Relaxed structures: amorphous SiO2/HfO2 with an oxide layer of 75% Tl and 25% Sn

Each slab has the added oxide between SiO2 below and HfO2 above. Learned potentials melted, quenched and relaxed it. DFT then relaxed only its middle, for up to 12 steps.

A slab (Hf24O103Si24Sn2Tl6), relaxed in r2SCAN:
159
Lattice="10.5 0 0 0 10.5 0 0 0 29" pbc="T T F"
O 4.412 6.795 5.146
O 7.144 5.593 5.247
O 6.762 8.245 5.285
O 9.366 8.758 5.294
O 7.743 0.365 5.48
O 1.712 7.989 5.476
O 9.973 4.476 5.728
O 1.966 5.513 5.682
Si 6.051 6.814 5.661
Si 2.872 6.86 5.866
Si 7.913 9.271 5.874
O 7.751 3.126 6.025
Si 8.308 4.665 6.051
Si 0.274 8.526 6.114
O 5.55 1.588 6.155
Si 7.18 1.645 6.355
Si 0.908 4.649 6.588
O 0.64 10.018 6.605
O 3.124 0.401 6.706
O 1.903 3.441 7.111
Si 4.538 0.977 7.273
O 5.881 6.712 7.273
O 10.245 7.582 7.313
O 8.402 5.485 7.448
O 3.268 7.054 7.444
O 7.734 9.245 7.523
Si 1.796 0.036 7.576
O 4.245 4.676 7.648
O 7.498 1.3 7.933
O 0.429 5.288 8.02
Si 4.544 6.226 8.031
Si 3.195 3.532 8.123
Si 9.655 6.299 8.098
O 5.365 10.351 8.124
O 4.045 2.17 8.231
O 1.057 1.199 8.471
Si 6.973 10.341 8.482
O 2.264 9.379 8.621
O 2.755 3.825 9.632
O 4.677 6.422 9.62
O 9.278 6.717 9.583
Si 0.466 1.056 9.986
O 7.144 10.193 10.076
O 9.433 0.662 10.226
Si 2.571 9.572 10.222
O 0.529 2.577 10.547
O 6.94 7.384 10.528
O 3.952 10.199 10.645
Si 1.615 3.712 10.726
O 1.368 0.03 10.807
Si 8.519 7.223 10.939
O 2.323 8.088 10.882
Tl 8.426 3.938 10.959
O 0.918 5.157 11.045
Si 5.573 6.66 10.968
Si 8.427 10.236 11.112
O 9.016 8.743 11.274
Tl 5.099 3.091 11.533
O 5.837 5.295 11.758
O 4.757 7.74 11.946
O 8.713 6.158 12.101
O 2.362 3.648 12.208
Si 3.146 7.701 12.199
O 8.014 0.358 12.549
Si 1.704 5.157 12.487
O 2.929 6.158 12.61
Tl 5.048 10.398 12.604
O 7.624 3.18 13.279
O 2.668 8.587 13.464
O 0.745 5.299 13.715
Tl 7.257 5.509 13.886
O 1.186 0.043 14.202
Sn 7.998 1.545 14.221
O 0.554 2.852 14.454
Si 1.534 8.989 14.617
O 0.207 8.066 14.744
Si 0.574 4.385 15.045
Si 0.606 1.313 15.066
O 9.534 0.998 15.327
Tl 3.936 2.655 15.433
Tl 4.075 6.815 15.498
O 9.716 5.02 15.643
O 6.744 1.455 15.745
O 1.862 4.706 15.987
O 2.345 8.702 15.995
Hf 9.575 7.032 16.052
O 1.7 1.445 16.23
O 8.065 8.281 16.348
O 0.407 7.071 17.596
O 8.56 6.156 17.735
Sn 6.91 1.448 17.754
O 3.154 3.083 17.829
O 5.809 3.28 17.791
O 3.056 6.635 17.825
O 5.791 10.117 17.783
O 0.595 10.112 17.941
O 0.631 3.214 17.979
Hf 2.028 4.785 18.044
O 5.97 6.673 17.965
Hf 2.001 8.523 18.02
O 3.107 10.288 17.962
Hf 7.105 8.547 18.059
Hf 1.831 1.386 18.221
O 8.253 2.944 18.275
O 8.221 0.068 18.405
Hf 7.18 4.832 18.393
Hf 4.492 3.126 19.417
Hf 9.835 3.312 19.435
Hf 9.784 6.639 19.359
Hf 4.494 6.696 19.395
O 8.606 8.293 19.415
Hf 9.822 9.997 19.422
Hf 4.504 10.194 19.416
O 3.412 4.889 19.588
O 3.382 8.417 19.574
O 5.91 1.445 19.748
O 0.676 5.034 19.726
O 0.311 1.412 19.82
O 3.292 1.469 19.773
O 0.646 8.344 19.85
O 5.89 4.896 19.916
O 8.601 4.942 19.856
O 5.873 8.466 19.877
O 4.726 3.176 21.543
O 9.98 3.175 21.519
O 4.726 6.676 21.542
O 9.979 6.674 21.519
O 4.725 10.175 21.543
O 9.979 10.174 21.519
O 2.008 3.168 21.728
O 7.253 3.178 21.727
O 2.007 6.67 21.726
O 7.253 6.675 21.727
O 2.008 10.171 21.728
O 7.251 10.176 21.729
Hf 0.894 1.42 22.007
Hf 6.138 1.426 22.024
Hf 0.894 4.92 22.004
Hf 6.138 4.925 22.025
Hf 0.893 8.421 22.004
Hf 6.138 8.424 22.024
Hf 3.473 3.169 23.126
Hf 8.73 3.175 23.107
Hf 3.472 6.67 23.124
Hf 8.73 6.673 23.106
Hf 3.474 10.169 23.126
Hf 8.729 10.174 23.107
O 2.325 1.419 23.547
O 4.769 1.423 23.498
O 7.582 1.427 23.541
O 10.021 1.424 23.474
O 2.326 4.92 23.542
O 4.769 4.923 23.5
O 7.584 4.926 23.543
O 10.024 4.921 23.475
O 2.325 8.419 23.542
O 4.769 8.421 23.499
O 7.584 8.424 23.541
O 10.023 8.425 23.473

A slab (Hf24O103Si24Sn2Tl6), relaxed in r2SCAN:
159
Lattice="10.5 0 0 0 10.5 0 0 0 29" pbc="T T F"
O 4.008 6.889 5.165
O 0.987 2.714 5.303
O 1.86 5.415 5.291
O 1.375 8.033 5.348
O 0.278 0.039 5.495
O 5.607 4.732 5.535
O 6.736 7.254 5.549
O 9.162 8.438 5.703
Si 2.464 6.873 5.761
O 5.872 1.86 5.886
Si 0.933 4.253 5.924
Si 5.41 6.345 5.859
O 9.908 4.815 6.03
Si 0.179 8.973 6.002
O 6.916 9.828 6.148
Si 1.073 1.298 6.154
Si 7.649 8.38 6.34
O 2.594 0.757 6.375
Si 6.163 3.413 6.352
O 7.766 3.491 6.371
Si 6.219 0.589 6.883
Si 8.824 4.387 7.17
O 2.664 7.051 7.381
O 1.383 4.031 7.454
O 5.21 6.527 7.457
O 4.829 0.07 7.579
O 0.377 8.959 7.6
O 0.527 1.597 7.684
Si 3.307 0.58 7.83
O 5.564 3.476 7.853
O 8.032 5.595 7.85
O 7.292 1.156 7.995
O 7.77 8.082 7.951
Si 3.836 6.4 8.308
Si 0.557 3.048 8.432
O 9.531 3.603 8.411
O 3.46 4.846 8.431
O 3.392 2.081 8.453
Si 4.21 3.451 8.716
O 2.446 10.055 8.793
Si 8.138 6.824 8.896
Si 1.107 9.162 9.025
Si 7.041 0.519 9.536
O 4.303 7.4 9.549
O 6.278 9.534 9.614
O 9.504 6.776 9.743
O 1.437 7.725 9.719
O 0.899 2.886 9.993
O 6.934 6.957 10
Si 5.695 8.074 10.111
O 0.134 9.9 10.059
O 5.994 1.522 10.235
O 8.42 0.638 10.348
O 4.526 3.599 10.297
Si 0.406 6.821 10.642
O 1.039 5.312 10.7
Si 5.769 2.898 11.029
O 7.042 3.906 11.069
Si 9.534 10.281 11.193
Si 0.6 3.863 11.294
O 5.584 8.119 11.733
O 8.69 8.997 11.703
O 9.546 4.012 11.773
O 0.337 7.378 12.123
Sn 1.963 1.133 12.299
Si 8.053 4.338 12.273
O 10.32 0.574 12.368
Sn 7.415 7.755 12.41
O 5.362 2.557 12.549
O 1.425 3.183 12.501
O 7.871 5.889 12.726
Tl 2.431 8.145 12.825
O 7.651 3.387 13.563
O 7.065 0.813 13.652
Si 6.415 2.317 13.773
O 7.046 8.571 14.149
O 2.468 0.94 14.324
Tl 2.765 4.789 14.416
Si 6.723 10.084 14.707
Tl 9.903 1.538 14.821
O 5.54 2.476 15.097
O 5.147 10.181 15.098
Tl 10.255 8.083 15.342
Hf 3.898 1.363 15.592
Tl 4.72 7.719 15.653
O 1.798 6.674 15.849
O 7.732 10.277 15.936
O 2.897 3.033 16.247
O 3.652 0.591 17.448
O 8.646 4.622 17.725
O 8.631 8.221 17.667
O 6.046 8.517 17.725
O 8.773 1.454 17.76
O 6.092 4.647 17.821
O 0.778 4.77 17.772
Hf 1.878 6.598 17.776
O 0.787 8.488 17.792
O 6.217 1.327 17.865
Tl 7.369 6.479 17.909
Hf 7.508 10.111 17.93
O 1.137 1.306 17.975
Hf 2.091 3.243 18.043
O 3.301 8.082 18.183
Hf 7.501 3.008 18.25
O 3.251 5.205 18.338
Hf 2.169 9.963 18.355
Hf 4.822 1.203 19.307
Hf 10.075 1.338 19.342
O 3.661 2.865 19.259
Hf 4.842 4.653 19.366
Hf 9.95 4.814 19.354
Hf 9.914 8.252 19.352
Hf 4.895 8.434 19.372
O 8.904 10.062 19.43
O 8.82 6.524 19.647
O 8.837 3.05 19.735
O 0.864 6.597 19.729
O 6.122 2.999 19.846
O 0.861 3.107 19.818
O 5.689 6.556 19.786
O 3.6 10.088 19.767
O 6.175 10.053 19.789
O 0.862 10.053 19.882
O 4.936 1.298 21.499
O 10.187 1.302 21.488
O 4.936 4.798 21.499
O 10.19 4.803 21.485
O 4.932 8.305 21.5
O 10.186 8.312 21.485
O 2.218 1.303 21.691
O 7.464 1.3 21.693
O 2.219 4.8 21.687
O 7.464 4.803 21.685
O 2.216 8.304 21.692
O 7.462 8.303 21.686
Hf 1.104 3.05 21.97
Hf 6.351 3.05 21.979
Hf 1.105 6.552 21.968
Hf 6.35 6.552 21.98
Hf 1.102 10.054 21.973
Hf 6.348 10.051 21.982
Hf 3.688 1.299 23.085
Hf 8.942 1.3 23.076
Hf 3.687 4.797 23.083
Hf 8.94 4.803 23.07
Hf 3.686 8.301 23.086
Hf 8.939 8.303 23.071
O 10.235 3.053 23.441
O 10.237 6.555 23.438
O 10.235 10.054 23.448
O 4.984 3.047 23.455
O 2.54 3.052 23.506
O 7.795 3.055 23.501
O 2.542 6.549 23.501
O 4.985 6.55 23.455
O 7.796 6.553 23.499
O 7.794 10.049 23.504
O 2.54 10.052 23.506
O 4.984 10.05 23.461

A slab (Hf24O103Si24Sn2Tl6), relaxed in r2SCAN:
159
Lattice="10.5 0 0 0 10.5 0 0 0 29" pbc="T T F"
O 7.545 0.778 5.089
O 10.329 0.141 5.205
O 1.851 8.677 5.317
O 4.796 1.503 5.433
O 2.401 5.958 5.535
O 2.276 0.732 5.583
O 6.737 3.185 5.601
Si 8.825 0.057 5.818
Si 6.364 1.635 5.846
O 4.416 7.71 5.818
O 8.548 8.969 5.813
Si 1.202 10.078 5.91
O 6.147 5.694 6.013
Si 2.773 7.508 5.971
O 2.776 3.269 6.093
Si 3.366 1.736 6.2
O 0.393 4.509 6.549
Si 2.027 4.667 6.503
Si 6.69 4.343 6.714
O 9.346 6.672 6.754
Si 5.548 6.995 6.775
Si 8.456 7.984 7.078
O 8.913 0.657 7.35
O 8.212 4.478 7.256
O 6.854 7.806 7.287
O 6.475 1.238 7.428
Si 9.656 5.201 7.365
O 0.888 9.844 7.501
O 2.497 7.604 7.57
O 3.584 1.217 7.716
O 5.593 3.934 7.856
O 2.55 5.073 7.991
O 4.798 6.534 8.135
Si 7.773 1.135 8.412
O 9.142 8.653 8.383
Si 3.217 6.475 8.481
Si 0.05 9.358 8.803
O 10.115 5.268 8.912
O 8.233 2.555 9.015
Si 4.151 1.063 9.264
O 0.721 7.989 9.28
Si 5.285 3.921 9.457
O 7.695 0.077 9.602
O 4.928 2.397 9.685
O 5.257 0.029 9.879
O 2.785 6.841 10.012
O 0.047 10.327 10.096
O 6.663 4.31 10.236
O 4.025 4.635 10.204
O 2.92 0.863 10.301
Si 10.455 4.836 10.423
Si 7.844 3.195 10.451
O 1.351 4 10.519
Si 1.343 7.384 10.593
Si 6.633 0.366 10.807
O 9.178 3.971 11.018
Si 2.79 4.247 11.246
O 0.304 6.249 11.165
O 7.159 1.946 11.27
O 1.496 8.638 11.624
Si 0.487 9.979 11.656
Si 2.83 1.229 11.902
Tl 4.549 8.319 11.935
O 3.113 2.842 12.016
O 6.656 10.009 12.109
O 1.314 0.768 12.246
O 2.688 5.481 12.257
O 9.792 9.707 12.654
O 3.86 0.439 12.907
Tl 7.996 8.131 13.215
Tl 5.624 3.642 13.406
Tl 8.973 1.342 13.71
Si 2.588 5.907 13.831
O 2.924 7.421 14.127
O 1.132 5.487 14.359
O 3.712 4.955 14.491
Sn 4.105 0.437 14.917
Tl 0.388 8.72 15.088
O 8.305 10.054 15.094
O 4.16 2.361 15.167
O 8.922 5.621 15.408
O 2.2 0.303 15.583
O 5.986 4.33 15.801
Hf 0.202 4.816 15.984
O 5.813 0.214 16.065
Hf 3.991 4.102 16.243
Tl 4.023 8.121 16.299
O 1.798 3.437 16.426
Si 7.36 10.094 16.351
O 9.301 3.389 16.593
Hf 7.665 4.756 16.598
Sn 2.132 1.578 17.14
O 7.223 8.653 17.075
O 3.733 5.736 17.397
O 7.708 0.8 17.472
O 0.352 5.883 17.583
O 3.701 0.34 17.843
O 3.98 2.707 17.832
O 0.295 1.163 17.972
O 7.237 6.091 18.015
Hf 5.715 1.18 18.206
Hf 8.962 2.35 18.332
O 7.052 3.195 18.312
O 3.85 8.15 18.762
Hf 7.246 8.223 19.022
O 5.901 9.872 19.079
O 9.206 4.12 19.334
Hf 3.764 6.234 19.328
O 8.964 9.166 19.288
O 2.047 4.322 19.423
Hf 0.315 5.529 19.531
O 1.685 9.465 19.492
O 5.094 4.508 19.648
Hf 3.554 9.941 19.634
Hf 10.46 10.354 19.621
Hf 7.181 4.979 19.672
Hf 3.567 3.133 19.772
O 2.308 1.502 20.046
O 5.161 1.678 20.037
O 5.759 6.906 20.041
O 9.149 1.423 20.073
O 8.78 6.571 20.066
O 1.899 6.735 20.104
O 0.212 0.179 21.695
O 3.721 0.177 21.695
O 7.231 0.179 21.695
O 0.219 5.428 21.702
O 3.72 5.427 21.7
O 7.223 5.429 21.698
O 0.219 2.706 21.889
O 3.72 2.703 21.891
O 7.222 2.706 21.886
O 0.218 7.953 21.891
O 3.719 7.952 21.892
O 7.22 7.955 21.887
Hf 1.967 1.592 22.178
Hf 5.473 1.59 22.177
Hf 8.97 1.587 22.18
Hf 1.967 6.838 22.185
Hf 5.47 6.839 22.182
Hf 8.968 6.837 22.183
Hf 0.219 4.172 23.284
Hf 3.721 4.174 23.282
Hf 7.222 4.173 23.28
Hf 0.217 9.426 23.279
Hf 3.72 9.425 23.278
Hf 7.222 9.425 23.278
O 1.966 0.218 23.646
O 5.472 0.217 23.646
O 8.97 0.216 23.658
O 1.969 3.026 23.706
O 5.471 3.025 23.705
O 8.97 3.022 23.707
O 1.97 5.467 23.657
O 5.472 5.467 23.653
O 8.966 5.465 23.656
O 1.968 8.278 23.707
O 5.47 8.277 23.705
O 8.967 8.273 23.707

A slab (Hf24O103Si24Sn2Tl6), relaxed in r2SCAN:
159
Lattice="10.5 0 0 0 10.5 0 0 0 29" pbc="T T F"
O 3.939 5.173 5.284
O 6.318 6.711 5.261
O 8.316 8.392 5.44
O 1.421 1.264 5.515
O 9.181 1.003 5.582
O 1.202 4.577 5.58
O 3.978 0.631 5.716
O 5.67 9.144 5.748
O 0.269 9.429 5.716
O 8.992 4.563 5.778
O 10.44 6.802 5.787
O 6.534 1.057 5.94
Si 5.37 5.598 5.953
Si 6.825 8.054 6.023
Si 0.126 0.5 6.099
O 6.305 4.277 6.109
Si 9.786 8.22 6.146
Si 2.709 4.539 6.172
Si 10.389 5.257 6.261
Si 5.329 0.082 6.391
Si 2.78 1.459 6.384
O 3.137 3.019 6.469
Si 7.97 1.132 6.663
Si 7.769 4.099 6.768
O 8.038 2.604 7.298
O 4.993 6.322 7.354
O 2.613 5.385 7.556
O 0.086 0.824 7.711
O 7.034 8.044 7.652
O 9.595 8.329 7.762
O 8.042 10.459 7.775
O 2.591 0.856 7.885
O 10.423 5.112 7.895
O 5.168 0.045 8.014
O 7.86 4.992 8.118
Si 8.206 8.943 8.34
Si 3.793 6.082 8.397
Si 1.27 0.757 8.812
Si 9.235 4.966 8.987
O 3.124 7.508 9.026
O 1.431 9.706 9.361
Si 4.985 0.424 9.553
O 4.308 5.262 9.648
O 4.444 1.946 9.873
O 9.523 3.631 9.861
O 8.071 8.576 9.93
Si 2.7 8.82 9.908
O 1.275 1.786 10.008
O 9.148 6.229 9.98
O 3.953 9.824 10.106
O 6.417 0.336 10.324
O 6.555 6.337 10.64
Si 7.999 7.11 10.739
Si 5.14 5.607 11.034
Si 4.457 2.673 11.34
O 8.098 2.07 11.378
Si 9.277 3.207 11.419
O 5.303 4.028 11.484
O 2.273 8.476 11.467
Si 1.527 1.857 11.607
Si 6.86 1.083 11.701
Tl 1.745 5.798 11.699
O 2.902 2.728 11.873
O 0.161 2.57 12.1
O 4.268 6.383 12.1
O 1.713 0.416 12.306
O 5.383 1.679 12.266
O 8.851 4.439 12.29
O 8.402 7.323 12.288
Si 2.487 9.507 12.748
Tl 9.454 9.55 12.89
O 7.196 0.241 13.008
O 4.022 9.839 13.013
Sn 8.828 5.819 13.799
O 0.42 6.307 13.823
O 1.715 8.944 14.062
Hf 5.28 0.348 14.219
Tl 5.337 6.78 14.365
Tl 8.385 2.069 14.83
O 5.827 2.263 14.92
O 6.362 9.338 14.935
Sn 1.386 7.29 15.21
Tl 1.388 1.166 15.508
O 3.914 0.184 15.632
O 8.855 10.248 15.776
O 3.13 6.773 15.882
Si 7.625 9.166 15.927
O 8.108 7.622 15.982
Tl 5.237 3.479 16.408
O 0.413 7.46 16.873
O 7.131 9.632 17.407
O 7.596 4.993 17.468
O 4.855 5.238 17.484
O 7.623 1.901 17.562
O 10.167 1.852 17.643
O 10.178 5.009 17.581
Hf 8.962 6.754 17.62
O 4.974 8.576 17.61
Hf 3.906 10.42 17.614
O 4.941 1.692 17.674
O 2.221 0.927 17.834
Hf 3.695 7.077 17.843
Hf 8.892 0.171 18.02
O 2.501 8.871 17.982
Hf 8.834 3.476 18.089
O 9.428 8.748 18.174
O 2.136 3.543 18.854
O 7.425 7.051 18.97
Hf 0.779 8.474 18.979
Hf 1.096 1.867 19.111
Hf 6.238 5.176 19.13
O 2.179 6.672 19.069
Hf 6.363 8.786 19.136
Hf 6.27 1.791 19.199
Hf 0.997 5.086 19.158
O 4.942 10.434 19.543
O 0.051 10.473 19.515
O 7.582 0.085 19.564
O 5.075 3.493 19.643
O 7.532 3.511 19.565
O 10.156 6.8 19.564
O 4.958 6.889 19.578
O 10.176 3.437 19.673
O 0.9 1.679 21.256
O 6.151 1.68 21.258
O 0.901 5.189 21.254
O 6.151 5.185 21.258
O 0.902 8.687 21.255
O 6.151 8.686 21.258
O 3.623 1.69 21.452
O 8.873 1.69 21.451
O 3.624 5.189 21.452
O 8.872 5.189 21.45
O 3.623 8.688 21.451
O 8.875 8.688 21.451
Hf 4.738 3.439 21.744
Hf 9.986 3.441 21.741
Hf 4.738 6.94 21.741
Hf 9.989 6.939 21.739
Hf 4.739 10.439 21.741
Hf 9.989 10.439 21.739
Hf 2.153 1.686 22.84
Hf 7.403 1.687 22.842
Hf 2.152 5.188 22.84
Hf 7.403 5.188 22.842
Hf 2.153 8.687 22.84
Hf 7.405 8.687 22.841
O 0.86 3.44 23.21
O 6.11 3.438 23.216
O 0.859 6.94 23.212
O 6.11 6.942 23.214
O 0.859 10.439 23.212
O 6.111 10.439 23.214
O 3.3 3.438 23.268
O 8.551 3.44 23.268
O 3.3 6.938 23.266
O 8.552 6.937 23.266
O 3.3 10.438 23.265
O 8.551 10.438 23.264

A slab (Hf24O103Si24Sn2Tl6), relaxed in r2SCAN:
159
Lattice="10.5 0 0 0 10.5 0 0 0 29" pbc="T T F"
O 1.486 5.811 5.106
O 1.448 0.438 5.4
O 2.027 2.975 5.362
O 0.643 8.482 5.463
O 9.312 0.175 5.781
O 3.98 1.221 5.777
Si 1.259 4.335 5.819
O 6.756 0.891 5.943
O 10.128 4.132 5.859
Si 1.515 7.2 6.015
O 5.111 9.277 6.024
Si 0.287 9.986 6.022
Si 2.407 1.551 6.096
O 3.102 7.544 6.229
Si 5.26 0.381 6.348
Si 8.188 0.898 6.755
Si 4.492 8.036 6.907
O 7.865 5.227 7.036
O 8.543 2.497 7.082
Si 9.067 4.085 7.114
O 5.612 6.841 7.103
O 1.867 4.511 7.323
O 0.76 6.857 7.421
O 0.387 9.993 7.645
O 2.063 1.444 7.726
O 5.217 0.581 7.949
Si 6.961 6.324 7.901
O 8.077 10.421 8.1
Si 0.943 5.465 8.243
O 7.754 7.709 8.334
O 10.018 4.666 8.365
O 4.125 8.691 8.364
Si 0.948 0.635 8.646
O 10.368 1.75 9.065
Si 7.725 9.149 9.062
Si 4.861 9.972 9.057
O 6.489 5.571 9.217
Tl 5.502 3.539 9.332
O 1.434 5.94 9.681
O 6.249 9.411 9.687
O 1.491 10.22 9.88
O 4.134 0.268 10.235
O 8.741 9.175 10.332
Si 10.075 2.495 10.46
O 8.586 3.122 10.613
O 0.677 3.624 10.791
O 2.932 2.429 11.186
Si 1.589 6.334 11.236
O 2.251 7.845 11.22
Si 1.66 9.389 11.279
O 10.297 1.31 11.548
Si 3.596 0.989 11.574
Si 1.948 3.567 11.802
O 2.552 5.103 11.797
Si 9.161 9.066 11.88
O 0.256 9.161 12.016
Si 8.053 3.597 12.104
O 6.475 3.272 12.221
O 0.269 6.289 12.17
O 2.59 10.364 12.198
O 8.395 5.138 12.373
O 4.75 1.323 12.62
Tl 5.306 6.104 12.637
O 8.637 7.715 12.585
O 8.617 10.337 12.787
Si 9.531 1.19 12.972
Si 9.356 6.292 13.025
O 8.814 2.623 13.151
O 1.47 3.144 13.256
Si 5.725 2.389 13.437
Tl 6.305 9.614 13.855
O 0.068 1.099 14.2
O 6.658 1.399 14.261
O 4.893 3.472 14.294
Si 1.001 2.396 14.618
O 9.449 6.161 14.61
O 5.12 6.36 15.042
O 7.424 4.144 15.367
O 2.265 1.919 15.492
O 0.305 3.451 15.631
Hf 5.506 4.52 15.95
Tl 1.095 8.324 15.972
Tl 4.623 0.859 16.186
Tl 8.272 1.682 16.379
Hf 8.641 5.302 16.379
O 7.243 8.814 16.406
Sn 5.613 7.651 16.467
O 3.94 8.798 16.533
O 3.362 4.735 16.704
Hf 1.899 3.27 17.012
O 6.86 6.045 16.981
O 10.208 9.796 17.46
O 5.508 3.378 17.592
O 8.828 3.864 17.755
O 9.531 6.919 17.794
O 1.01 4.817 18.036
Sn 8.554 8.739 18.002
O 4.668 6.929 18.189
O 0.969 2.047 18.345
O 5.204 10.239 18.335
O 2.019 7.397 18.537
Hf 3.046 5.591 18.573
Hf 3.563 8.994 18.592
O 3.016 3.434 18.961
O 2.048 10.138 19.044
O 8.229 10.49 19.01
Hf 0.166 0.167 19.222
O 7.222 8.092 19.357
Hf 5.167 3.312 19.541
Hf 0.326 6.762 19.517
O 6.942 2.132 19.59
Hf 8.356 3.538 19.59
Hf 6.35 0.197 19.805
Hf 1.059 3.563 19.82
O 6.885 4.873 19.763
Hf 5.964 6.705 19.8
O 10.09 8.622 20.013
O 4.426 5.219 20.144
O 9.823 2.006 20.184
O 9.786 4.973 20.181
O 1.816 5.41 20.234
O 4.626 1.538 20.264
O 4.587 8.493 20.252
O 0.529 3.419 21.834
O 5.785 3.414 21.84
O 0.532 6.916 21.835
O 5.785 6.907 21.845
O 0.527 10.421 21.83
O 5.781 10.412 21.842
O 3.254 3.406 22.028
O 8.502 3.424 22.039
O 3.258 6.905 22.033
O 8.503 6.918 22.037
O 3.254 10.407 22.026
O 8.5 10.422 22.034
Hf 4.37 1.659 22.319
Hf 9.616 1.671 22.319
Hf 4.372 5.155 22.323
Hf 9.618 5.17 22.323
Hf 4.371 8.658 22.324
Hf 9.615 8.671 22.317
Hf 1.782 3.407 23.417
Hf 7.031 3.417 23.43
Hf 1.783 6.907 23.419
Hf 7.033 6.914 23.432
Hf 1.78 10.409 23.414
Hf 7.032 10.417 23.428
O 0.488 1.667 23.79
O 2.93 1.655 23.841
O 5.738 1.666 23.797
O 8.181 1.668 23.85
O 0.486 5.165 23.796
O 2.927 5.154 23.842
O 5.735 5.158 23.805
O 0.485 8.671 23.788
O 2.925 8.657 23.841
O 5.734 8.664 23.803
O 8.177 8.668 23.847
O 8.18 5.17 23.855

A slab (Hf24O103Si24Sn2Tl6), relaxed in r2SCAN:
159
Lattice="10.5 0 0 0 10.5 0 0 0 29" pbc="T T F"
O 1.109 0.936 5.132
O 3.78 10.468 5.054
O 9.047 0.356 5.343
O 6.567 9.819 5.312
O 8.426 7.992 5.471
Si 2.573 0.771 5.813
Si 8.095 9.594 5.845
Si 10.237 1.318 5.967
O 10.096 2.97 5.978
O 6.473 6.124 5.969
Si 5.128 10.182 5.978
O 3.135 2.263 6.152
O 8.878 5.301 6.216
Si 7.968 6.648 6.327
O 5.051 3.951 6.497
O 5.435 1.147 6.66
Si 4.541 2.48 6.948
Si 9.962 4.317 6.94
O 4.681 8.892 6.863
Si 5.628 5.337 7.12
O 0.673 5.413 7.219
O 2.347 10.496 7.249
O 10.433 0.871 7.522
O 8.275 9.634 7.457
O 2.32 7.533 7.638
O 4.578 6.407 7.728
O 7.896 7.128 7.896
Si 3.906 7.888 7.877
Si 0.96 6.769 8.113
O 10.276 7.886 8.101
O 6.603 4.826 8.319
Si 1.273 0.52 8.353
O 9.624 3.639 8.387
Si 8.754 8.41 8.409
O 4.354 2.448 8.554
O 1.683 1.945 8.951
O 3.84 8.242 9.472
O 0.975 9.926 9.473
Tl 5.905 10.313 9.565
O 1.543 6.67 9.744
Si 9.307 3.444 9.949
Si 6.676 4.828 9.943
O 8.516 8.757 9.961
Si 4.442 2.624 10.172
O 8.519 2.075 10.338
O 5.693 3.628 10.357
O 8.257 4.627 10.36
Si 1.603 2.443 10.481
Si 2.753 7.521 10.528
O 2.984 3.28 10.673
O 0.291 3.413 10.675
O 6.115 6.133 10.735
O 4.637 1.238 10.889
Si 1.094 9.996 11.105
O 1.52 1.058 11.363
O 2.16 8.782 11.42
O 3.663 6.628 11.566
Si 8.634 9.162 11.574
O 7.748 0.061 11.775
O 10.197 9.591 11.78
Si 8.118 1.663 11.894
Si 5.171 6.138 12.088
O 6.918 2.556 12.509
O 8.111 8.028 12.539
O 5.151 4.626 12.721
O 9.427 1.948 12.752
Tl 4.807 9.698 12.875
Tl 10.371 5.26 13.281
O 5.716 7.082 13.29
Si 6.44 3.831 13.437
Tl 2.776 3.052 13.507
O 7.639 4.956 13.49
O 1.18 0.681 13.99
Sn 7.551 6.893 14.247
Sn 10.015 1.696 14.598
O 5.827 3.196 14.783
O 9.423 7.352 14.81
O 0.54 3.389 14.908
O 4.633 8.897 15.128
O 3.499 0.776 15.249
Si 1.939 0.3 15.374
O 9.205 0.065 15.463
O 8.477 2.539 15.701
O 1.541 9.252 15.745
Tl 3.186 7.084 15.802
O 7.024 8.205 15.977
Hf 4.723 2.124 16.077
O 3.249 3.503 16.101
O 7.494 5.628 16.075
Hf 10.112 8.694 16.103
O 6.277 0.372 16.185
Si 5.749 9.302 16.17
O 1.214 1.255 16.483
Hf 1.447 3.234 16.825
Hf 8.157 0.972 17.122
Hf 8.504 4.097 17.125
O 10.492 4.638 17.345
O 0.057 7.401 17.489
Hf 6.922 6.811 17.678
O 5.256 8.92 17.682
O 9.188 9.708 17.713
O 4.558 1.939 17.982
O 9.533 2.232 18.009
O 7.06 2.858 17.972
O 5.172 6.012 17.981
O 8.328 5.657 18.496
O 1.793 2.759 18.734
Hf 0.05 6.023 18.962
O 2.111 5.964 18.993
O 7.197 0.327 19.111
O 7.276 8.14 19.283
Hf 5.732 2.299 19.453
Hf 3.977 5.831 19.534
Tl 1.972 9.329 19.524
Hf 5.655 9.377 19.583
Hf 8.863 9.371 19.614
Hf 0.175 2.41 19.657
O 9.988 0.505 20.15
O 4.742 4.021 20.07
O 10.058 4.219 20.101
O 4.498 7.71 20.127
O 9.953 7.73 20.072
O 4.764 0.584 20.164
O 0.811 2.364 21.765
O 6.064 2.364 21.771
O 0.814 5.86 21.764
O 6.063 5.866 21.772
O 0.813 9.361 21.765
O 6.066 9.361 21.77
O 3.538 2.367 21.967
O 8.784 2.365 21.959
O 3.536 5.868 21.966
O 8.786 5.868 21.958
O 3.536 9.369 21.967
O 8.788 9.365 21.959
Hf 9.901 0.617 22.247
Hf 9.9 4.116 22.245
Hf 9.902 7.616 22.246
Hf 4.652 0.617 22.259
Hf 4.652 4.119 22.256
Hf 4.65 7.619 22.258
Hf 2.065 2.366 23.352
Hf 7.318 2.364 23.353
Hf 2.064 5.864 23.352
Hf 7.319 5.866 23.353
Hf 2.063 9.365 23.353
Hf 7.32 9.363 23.353
O 0.772 0.616 23.72
O 6.026 0.615 23.728
O 0.771 4.116 23.72
O 6.024 4.118 23.728
O 0.77 7.616 23.72
O 6.024 7.621 23.727
O 3.211 0.617 23.782
O 8.467 0.615 23.775
O 3.212 4.116 23.78
O 8.465 4.116 23.772
O 3.21 7.616 23.781
O 8.467 7.614 23.776
